Relaxed surfaces of PaSr2N3 (C2/m)

Miller indices refer to the conventional cell with roughly a = 6.4 Å, b = 11.1 Å, c = 6.3 Å, beta = 109.8°. A slab's termination, or an adsorbate's site, needn't be the most stable one. Unless it was free, the lattice is the bulk crystal's, which may come from another functional.

A (10-1) slab (24 N, 8 Pa and 16 Sr atoms), relaxed in r2SCAN:
48
Lattice="7.3405 0 0 0 10.9341 0 0 0 23.7882" pbc="T T F"
Sr 0.015 5.467 7.942
Sr 3.669 1.804 7.959
N 1.603 3.324 8.039
Sr 3.738 5.467 7.96
N 1.603 7.61 8.039
Sr 3.669 9.13 7.959
N 1.515 0 8.137
N 5.951 0 8.054
Pa 0.039 1.811 8.107
Pa 0.039 9.124 8.107
N 5.63 3.434 8.325
N 5.63 7.5 8.325
N 7.235 1.991 10.324
N 7.235 8.943 10.324
N 4.018 5.467 10.443
Sr 1.905 0 10.635
Sr 5.534 0 10.634
Pa 5.519 3.643 10.582
Sr 1.857 3.676 10.58
N 6.999 5.467 10.6
Sr 1.857 7.258 10.58
Pa 5.519 7.291 10.582
N 3.838 2.015 10.87
N 3.838 8.919 10.87
N 5.421 3.452 12.918
N 5.421 7.482 12.918
N 2.26 0 13.188
Sr 0.062 1.791 13.208
Pa 3.741 1.824 13.206
Sr 0.014 5.467 13.153
Sr 3.726 5.467 13.154
Sr 0.062 9.143 13.208
Pa 3.741 9.11 13.206
N 5.242 0 13.346
N 2.025 3.476 13.465
N 2.025 7.459 13.465
N 3.63 2.033 15.463
N 3.63 8.901 15.463
N 0.316 2.143 15.749
Pa 1.88 3.657 15.682
N 0.404 5.467 15.651
N 3.308 5.467 15.735
Pa 1.88 7.278 15.682
N 0.316 8.791 15.749
Sr 1.904 0 15.846
Sr 5.521 0 15.828
Sr 5.59 3.663 15.829
Sr 5.59 7.272 15.829

A (131) slab (24 N, 8 Pa and 16 Sr atoms), relaxed in r2SCAN:
48
Lattice="8.1996 0 0 3.357 9.8169 0 0 0 23.7568" pbc="T T F"
Sr 6.899 0.354 7.935
Sr 2.024 2.047 7.966
N 3.202 4.607 8.036
Sr 8.558 5.288 7.954
Sr 6.95 8.539 7.954
N 4.429 8.952 8.028
N 7.415 2.992 8.053
Pa 5.314 3.655 8.104
N 5.803 5.92 8.125
Pa 3.696 6.899 8.099
N 4.455 1.46 8.31
N 9.656 7.583 8.327
N 5.258 3.431 10.322
N 3.508 6.997 10.331
N 7.29 8.71 10.478
N 6.572 0.215 10.585
Pa 4.457 1.181 10.57
Sr 7.77 2.812 10.579
Sr 2.829 4.454 10.608
Sr 6.141 6.123 10.632
Pa 9.419 7.739 10.577
Sr 4.515 9.379 10.568
N 2.24 1.887 10.788
N 8.624 5.546 10.841
N 9.425 7.491 12.916
N 4.253 1.333 12.968
Sr 3.708 6.914 13.125
Sr 7.02 8.584 13.148
Sr 6.921 0.408 13.178
Pa 2.035 2.039 13.187
N 8.119 3.005 13.172
Sr 5.334 3.659 13.189
Pa 8.63 5.299 13.18
N 2.559 4.327 13.279
N 6.341 6.04 13.426
N 4.592 9.606 13.435
N 2.037 1.761 15.447
N 8.392 5.455 15.43
N 4.046 7.117 15.632
N 7.277 0.228 15.703
N 5.42 4.086 15.729
Pa 6.153 6.139 15.658
N 6.647 8.43 15.721
Pa 4.535 9.383 15.653
Sr 4.468 1.174 15.791
Sr 7.793 2.866 15.822
Sr 2.899 4.498 15.803
Sr 9.491 7.749 15.803
